Tetragonal CaGa2Po4 from first principles

This crystal was built from SrAl2Po4 (I422; itself a constructed crystal) by replacing Sr by Ca, then replacing Al by Ga.

The geometry is from r2SCAN (VASP, 450 eV cutoff) under symmetry constraints. Single-point runs followed with TASK (VASP). Values from PBEsol (VASP) and the machine-learned potential PET-MAD-S 1.6 follow a separate relaxation.

Computing times, on virtual CPUs of a shared Intel Xeon server
Method | k-points | One run
r2SCAN (VASP) | 7×7×7 | 2.3 min on 4 CPUs
PBEsol (VASP) | 7×7×7 | 3.6 min on 1 CPU
TASK (VASP) | 7×7×7 | 4.2 min on 4 CPUs
HSE06 (VASP) | 6×6×6 | 23 min on 16 CPUs
PET-MAD-S 1.6 | n/a | under 1 s on 1 CPU
One run is the wall time to compute the 7-atom cell from scratch, at fixed geometry with those k-points, plus any analysis of its bands, orbitals and charges, which differs between methods. HSE06 (VASP) takes its exact exchange from every second k-point along each axis.

Spin-orbit coupling splits the 6p bands of Po by 2 eV or more, so the gaps, masses and densities of states of a method without it are rough. TASK is a meta-GGA for band gaps, whose exchange depends strongly on the kinetic energy density, with LDA correlation. The density of states is a broadened average over interpolated bands, and can be 20% or more from the value at the Fermi level itself.

Property | Method and value
Band gap (eV) | r2SCAN gives 0.00, PBEsol gives 0.00, TASK gives 0.29
Formation energy (eV/atom) | r2SCAN gives −0.581, PBEsol gives −0.444, PET-MAD-S 1.6 gives −0.577
Volume per atom (Å³) | r2SCAN gives 34.13, PBEsol gives 32.12, PET-MAD-S 1.6 gives 33.75
Bulk modulus (GPa) | PET-MAD-S 1.6 gives 27
Density of states at E_F (states/eV per atom) | r2SCAN gives 0.03, PBEsol gives 0.06

It has no band gap in r2SCAN, and the states at the Fermi level are mainly Po p.

At 0 K, PET-MAD-S 1.6 finds no imaginary vibration in a supercell of 56 atoms.

The crystal is tetragonal (I422). Its primitive cell in extended XYZ format, in Å:
7
Lattice="-4.17 4.17 3.4352 4.17 -4.17 3.4352 4.17 4.17 -3.4352" pbc="T T T"
Ga 0 4.17 0
Ga 4.17 0 0
Ca 0 0 0
Po 1.514 5.684 1.718
Po 2.656 1.514 1.718
Po -1.514 2.656 1.718
Po 5.684 -1.514 1.718